Relaxed structures from a DFT study of the etch step *ReBr2 + *Br → ReBr3(g) (the Re is an adatom, and takes Br from the terrace) on Re(0001) with 1.0 Br per nm² on its terrace

They can include metastable forms and reference structures, such as a clean host or a free molecule. Learned potentials proposed many of the starting structures, and made any amorphous part.

A slab (3 Br and 65 Re atoms), relaxed in r2SCAN+rVV10 with the first 32 atoms held:
68
Lattice="11.006 0 0 -5.503 9.5315 0 0 0 22.5" pbc="T T F"
Re 0 1.589 6
Re 2.752 1.589 6
Re 5.503 1.589 6
Re 8.255 1.589 6
Re -1.376 3.971 6
Re 1.376 3.971 6
Re 4.127 3.971 6
Re 6.879 3.971 6
Re -2.752 6.354 6
Re 0 6.354 6
Re 2.752 6.354 6
Re 5.503 6.354 6
Re -4.127 8.737 6
Re -1.376 8.737 6
Re 1.376 8.737 6
Re 4.127 8.737 6
Re 1.376 0.794 8.226
Re 4.127 0.794 8.226
Re 6.879 0.794 8.226
Re 9.63 0.794 8.226
Re 0 3.177 8.226
Re 2.752 3.177 8.226
Re 5.503 3.177 8.226
Re 8.255 3.177 8.226
Re -1.376 5.56 8.226
Re 1.376 5.56 8.226
Re 4.127 5.56 8.226
Re 6.879 5.56 8.226
Re -2.752 7.943 8.226
Re 0 7.943 8.226
Re 2.752 7.943 8.226
Re 5.503 7.943 8.226
Re 2.746 1.576 10.462
Re 5.495 1.602 10.508
Re 8.253 1.587 10.522
Re -1.38 3.97 10.503
Re 1.371 3.984 10.521
Re 6.868 3.968 10.516
Re 2.742 6.344 10.513
Re -2.747 6.352 10.508
Re 0.012 6.352 10.529
Re 5.512 6.358 10.462
Re -4.122 8.737 10.513
Re -1.372 8.73 10.514
Re 1.369 8.742 10.501
Re 4.126 8.743 10.516
Re -0.007 1.583 10.56
Re 4.133 3.971 10.607
Re 1.394 0.767 12.65
Re 4.11 0.785 12.57
Re 6.874 0.782 12.579
Re -0.028 3.201 12.609
Re 8.24 3.199 12.581
Re -1.369 5.553 12.59
Re 6.884 5.586 12.58
Re -2.751 7.94 12.608
Re 0.001 7.946 12.604
Re 2.747 7.959 12.568
Re 5.51 7.952 12.594
Re 9.573 0.77 12.662
Re 2.713 3.093 12.706
Re 5.524 3.151 12.692
Re 1.382 5.554 12.694
Re 4.176 5.655 12.714
Re 3.466 4.359 14.557
Br -0.036 1.576 14.743
Br 5.419 3.195 15.451
Br 1.493 5.505 15.471

A slab (3 Br and 65 Re atoms), relaxed in r2SCAN+rVV10 with the first 32 atoms held:
68
Lattice="11.006 0 0 -5.503 9.5315 0 0 0 22.5" pbc="T T F"
Re 0 1.589 6
Re 2.752 1.589 6
Re 5.503 1.589 6
Re 8.255 1.589 6
Re -1.376 3.971 6
Re 1.376 3.971 6
Re 4.127 3.971 6
Re 6.879 3.971 6
Re -2.752 6.354 6
Re 0 6.354 6
Re 2.752 6.354 6
Re 5.503 6.354 6
Re -4.127 8.737 6
Re -1.376 8.737 6
Re 1.376 8.737 6
Re 4.127 8.737 6
Re 1.376 0.794 8.226
Re 4.127 0.794 8.226
Re 6.879 0.794 8.226
Re 9.63 0.794 8.226
Re 0 3.177 8.226
Re 2.752 3.177 8.226
Re 5.503 3.177 8.226
Re 8.255 3.177 8.226
Re -1.376 5.56 8.226
Re 1.376 5.56 8.226
Re 4.127 5.56 8.226
Re 6.879 5.56 8.226
Re -2.752 7.943 8.226
Re 0 7.943 8.226
Re 2.752 7.943 8.226
Re 5.503 7.943 8.226
Re -0.007 1.589 10.511
Re 2.751 1.576 10.481
Re 5.496 1.603 10.509
Re 8.253 1.59 10.521
Re -1.384 3.97 10.496
Re 1.377 3.99 10.515
Re 6.867 3.969 10.514
Re -2.747 6.348 10.502
Re 0.013 6.346 10.522
Re 2.738 6.349 10.529
Re 5.511 6.356 10.454
Re -4.119 8.737 10.543
Re -1.379 8.729 10.534
Re 1.373 8.747 10.501
Re 4.124 8.746 10.512
Re 4.132 3.972 10.599
Re 4.11 0.782 12.596
Re 6.871 0.788 12.588
Re 9.629 0.794 12.615
Re -0.018 3.162 12.572
Re 8.263 3.187 12.588
Re -1.38 5.561 12.588
Re 6.881 5.59 12.57
Re 0.025 7.934 12.583
Re 2.744 7.968 12.581
Re 5.487 7.969 12.59
Re 1.362 0.781 12.664
Re 2.682 3.112 12.691
Re 5.52 3.165 12.678
Re 1.369 5.561 12.701
Re 4.188 5.66 12.706
Re -2.741 7.933 12.668
Re 3.435 4.381 14.543
Br -2.765 9.492 14.798
Br 5.409 3.262 15.447
Br 1.451 5.517 15.453

A slab (3 Br and 65 Re atoms), relaxed in r2SCAN+rVV10 with the first 32 atoms held:
68
Lattice="11.006 0 0 -5.503 9.5315 0 0 0 22.5" pbc="T T F"
Re 0 1.589 6
Re 2.752 1.589 6
Re 5.503 1.589 6
Re 8.255 1.589 6
Re -1.376 3.971 6
Re 1.376 3.971 6
Re 4.127 3.971 6
Re 6.879 3.971 6
Re -2.752 6.354 6
Re 0 6.354 6
Re 2.752 6.354 6
Re 5.503 6.354 6
Re -4.127 8.737 6
Re -1.376 8.737 6
Re 1.376 8.737 6
Re 4.127 8.737 6
Re 1.376 0.794 8.226
Re 4.127 0.794 8.226
Re 6.879 0.794 8.226
Re 9.63 0.794 8.226
Re 0 3.177 8.226
Re 2.752 3.177 8.226
Re 5.503 3.177 8.226
Re 8.255 3.177 8.226
Re -1.376 5.56 8.226
Re 1.376 5.56 8.226
Re 4.127 5.56 8.226
Re 6.879 5.56 8.226
Re -2.752 7.943 8.226
Re 0 7.943 8.226
Re 2.752 7.943 8.226
Re 5.503 7.943 8.226
Re -0.003 1.587 10.5
Re 2.755 1.599 10.53
Re 5.509 1.58 10.545
Re 8.257 1.583 10.517
Re -1.38 3.968 10.518
Re 1.39 3.967 10.524
Re 4.12 3.961 10.532
Re 6.883 3.967 10.518
Re -2.752 6.358 10.501
Re -0.008 6.358 10.457
Re 5.508 6.362 10.465
Re -4.127 8.741 10.512
Re -1.38 8.744 10.512
Re 1.386 8.727 10.506
Re 4.124 8.727 10.512
Re 2.753 6.356 10.6
Re 1.376 0.795 12.59
Re 4.1 0.783 12.641
Re 6.906 0.769 12.609
Re 9.64 0.793 12.58
Re -0.012 3.149 12.589
Re 5.519 3.201 12.627
Re 8.272 3.177 12.609
Re 6.907 5.55 12.594
Re -1.417 5.552 12.607
Re -2.752 7.949 12.602
Re -0.022 7.914 12.562
Re 5.527 7.927 12.58
Re 2.722 3.195 12.692
Re 4.235 5.545 12.726
Re 1.252 5.566 12.715
Re 2.759 7.97 12.666
Re 2.721 5.62 14.555
Br 5.577 1.536 14.741
Br 2.752 7.892 15.44
Br 2.574 3.355 15.483

A molecule (3 Br and 1 Re atoms, net moment 2 μB), relaxed in r2SCAN+rVV10:
4
pbc="F F F"
Re 0 -0.001 0.001
Br 0.733 1.95 -1.008
Br -1.309 -1.494 -1.189
Br 0.577 -0.456 2.196

A molecule (3 Br and 1 Re atoms, net moment 4 μB), relaxed in r2SCAN+rVV10:
4
pbc="F F F"
Re -0.177 -0.096 0.001
Br 2.078 -0.868 0.006
Br 0.352 2.229 0.005
Br -2.253 -1.265 -0.012

A slab (3 Br and 65 Re atoms), relaxed in r2SCAN+rVV10 with the first 32 atoms held:
68
Lattice="11.006 0 0 -5.503 9.5315 0 0 0 22.5" pbc="T T F"
Re 0 1.589 6
Re 2.752 1.589 6
Re 5.503 1.589 6
Re 8.255 1.589 6
Re -1.376 3.971 6
Re 1.376 3.971 6
Re 4.127 3.971 6
Re 6.879 3.971 6
Re -2.752 6.354 6
Re 0 6.354 6
Re 2.752 6.354 6
Re 5.503 6.354 6
Re -4.127 8.737 6
Re -1.376 8.737 6
Re 1.376 8.737 6
Re 4.127 8.737 6
Re 1.376 0.794 8.226
Re 4.127 0.794 8.226
Re 6.879 0.794 8.226
Re 9.63 0.794 8.226
Re 0 3.177 8.226
Re 2.752 3.177 8.226
Re 5.503 3.177 8.226
Re 8.255 3.177 8.226
Re -1.376 5.56 8.226
Re 1.376 5.56 8.226
Re 4.127 5.56 8.226
Re 6.879 5.56 8.226
Re -2.752 7.943 8.226
Re 0 7.943 8.226
Re 2.752 7.943 8.226
Re 5.503 7.943 8.226
Re -0.006 1.585 10.512
Re 2.757 1.582 10.5
Re 5.489 1.574 10.532
Re 8.248 1.588 10.527
Re -1.381 3.972 10.509
Re 1.373 3.979 10.5
Re 6.878 3.984 10.495
Re 2.732 6.349 10.532
Re 5.513 6.347 10.495
Re -2.745 6.358 10.515
Re 0 6.356 10.521
Re -4.129 8.732 10.509
Re -1.374 8.736 10.521
Re 1.381 8.74 10.521
Re 4.124 8.732 10.527
Re 4.127 3.971 10.596
Re 1.351 0.79 12.592
Re 4.083 0.783 12.618
Re 6.896 0.781 12.618
Re 9.615 0.785 12.598
Re -0.016 3.158 12.593
Re 8.291 3.184 12.6
Re 1.344 5.527 12.618
Re -1.375 5.562 12.608
Re 6.888 5.565 12.576
Re -2.749 7.943 12.608
Re -0.008 7.938 12.599
Re 2.749 7.964 12.618
Re 5.527 7.97 12.6
Re 2.689 3.141 12.737
Re 5.586 3.222 12.698
Re 4.207 5.61 12.698
Re 4.006 3.901 14.591
Br 5.357 1.63 14.865
Br 2.715 6.207 14.865
Br 3.556 3.641 17.011

A slab (3 Br and 65 Re atoms), relaxed in r2SCAN+rVV10 with the first 32 atoms held:
68
Lattice="11.006 0 0 -5.503 9.5315 0 0 0 22.5" pbc="T T F"
Re 0 1.589 6
Re 2.752 1.589 6
Re 5.503 1.589 6
Re 8.255 1.589 6
Re -1.376 3.971 6
Re 1.376 3.971 6
Re 4.127 3.971 6
Re 6.879 3.971 6
Re -2.752 6.354 6
Re 0 6.354 6
Re 2.752 6.354 6
Re 5.503 6.354 6
Re -4.127 8.737 6
Re -1.376 8.737 6
Re 1.376 8.737 6
Re 4.127 8.737 6
Re 1.376 0.794 8.226
Re 4.127 0.794 8.226
Re 6.879 0.794 8.226
Re 9.63 0.794 8.226
Re 0 3.177 8.226
Re 2.752 3.177 8.226
Re 5.503 3.177 8.226
Re 8.255 3.177 8.226
Re -1.376 5.56 8.226
Re 1.376 5.56 8.226
Re 4.127 5.56 8.226
Re 6.879 5.56 8.226
Re -2.752 7.943 8.226
Re 0 7.943 8.226
Re 2.752 7.943 8.226
Re 5.503 7.943 8.226
Re 0.001 1.592 10.505
Re 2.762 1.564 10.486
Re 5.501 1.591 10.529
Re 8.26 1.59 10.518
Re -1.382 3.969 10.511
Re 1.376 3.98 10.525
Re 6.881 3.975 10.507
Re 0.008 6.341 10.521
Re -2.748 6.358 10.505
Re 5.505 6.355 10.464
Re -4.121 8.733 10.514
Re -1.368 8.732 10.519
Re 1.385 8.737 10.516
Re 4.133 8.741 10.512
Re 4.131 3.97 10.575
Re 2.745 6.351 10.584
Re 1.344 0.793 12.59
Re 4.114 0.817 12.646
Re 6.895 0.789 12.582
Re 9.626 0.793 12.602
Re 5.521 3.147 12.637
Re -0.01 3.184 12.592
Re 8.248 3.171 12.597
Re -1.383 5.551 12.598
Re 6.901 5.558 12.589
Re -2.746 7.949 12.607
Re -0.016 7.952 12.578
Re 2.743 7.958 12.632
Re 5.519 7.961 12.594
Re 2.686 3.154 12.656
Re 4.241 5.627 12.716
Re 1.358 5.559 12.789
Re 3.141 4.742 14.618
Br 4.304 2.396 14.936
Br 1.778 6.893 15.015
Br 4.02 5.091 16.905
